Relaxed crystal structures

In2Nb3S6 (R32), relaxed in r2SCAN:
{"group": "R32", "cell": {"a": 5.829, "c": 25.331}, "sites": [["In", "6c", 0, 0, 0.142], ["Nb", "3a", 0, 0, 0], ["Nb", "6c", 0, 0, 0.3332], ["S", "18f", 0.0006, 0.3354, 0.0612]]}

In2Nb3S6 (P-62m), relaxed in r2SCAN:
{"group": "P-62m", "cell": {"a": 5.793, "c": 8.776}, "sites": [["In", "2d", "1/3", "2/3", 0.5], ["Nb", "3f", 0.3293, 0, 0], ["S", "4h", "1/3", "2/3", 0.1746], ["S", "2e", 0, 0, 0.1794]]}

PdNb3S6 (P6322), relaxed in r2SCAN:
{"group": "P6_322", "cell": {"a": 5.83, "c": 12.343}, "sites": [["Pd", "2c", "1/3", "2/3", 0.25], ["Nb", "2a", 0, 0, 0], ["Nb", "4f", "1/3", "2/3", 0.5023], ["S", "12i", 0.0047, 0.3331, 0.6255]]}
